Relaxed crystal structures

CaBi2O4 (I4/mmm), relaxed in r2SCAN:
{"group": "I4/mmm", "cell": {"a": 3.886, "c": 15.969}, "sites": [["Ca", "2a", 0, 0, 0], ["Bi", "4e", 0, 0, 0.3468], ["O", "8g", 0, 0.5, 0.0927]]}

LiBiO2 (Ibam), relaxed in r2SCAN:
{"group": "Ibam", "cell": {"a": 18.411, "b": 5.338, "c": 4.672}, "sites": [["Li", "8f", 0.2511, 0, 0.25], ["Bi", "8j", 0.0917, 0.2592, 0], ["O", "8j", 0.2025, 0.2463, 0], ["O", "8j", 0.0858, 0.6524, 0]]}

Bi2ZnO4 (I222), relaxed in r2SCAN:
{"group": "I222", "cell": {"a": 18.801, "b": 5.423, "c": 4.488}, "sites": [["Zn", "4e", 0.2507, 0, 0], ["Bi", "8k", 0.0902, 0.2565, 0.7505], ["O", "8k", 0.199, 0.2485, 0.749], ["O", "8k", 0.0826, 0.6435, 0.7476]]}

LiBiO2 (Pmn21), relaxed in r2SCAN:
{"group": "Pmn2_1", "cell": {"a": 3.441, "b": 9.447, "c": 3.594}, "sites": [["Li", "2a", 0, 0.0041, 0.5], ["Bi", "2a", 0, 0.3071, 0.0246], ["O", "2a", 0, 0.0924, -0.0023], ["O", "2a", 0, 0.6892, 0.9112]]}

LiBiO2 (Pccm), relaxed in r2SCAN:
{"group": "Pccm", "cell": {"a": 9.206, "b": 5.339, "c": 4.673}, "sites": [["Li", "2f", 0.5, 0, 0.25], ["Li", "2h", 0.5, 0.5, 0.25], ["Bi", "4q", 0.1833, 0.2596, 0], ["O", "4q", 0.4049, 0.2478, 0], ["O", "4q", 0.1708, 0.6526, 0]]}

BaBi2O4 (Cmme), relaxed in r2SCAN:
{"group": "Cmme", "cell": {"a": 20.375, "b": 4.609, "c": 5.624}, "sites": [["Ba", "4g", 0, 0.25, 0.7531], ["Bi", "8n", 0.1654, 0.25, 0.2662], ["O", "8n", 0.0666, 0.25, 0.2316], ["O", "8n", 0.165, 0.25, 0.6419]]}

LiBiO2 (P2/c), relaxed in r2SCAN:
{"group": "P2/c", "cell": {"a": 9.086, "b": 5.264, "c": 4.9, "beta": 89.68}, "sites": [["Li", "2e", 0, 0.0012, 0.25], ["Li", "2e", 0, 0.5002, 0.25], ["Bi", "4g", 0.3187, 0.2414, 0.0011], ["O", "4g", 0.0938, 0.2518, -0.0018], ["O", "4g", 0.3333, 0.1531, 0.4303]]}
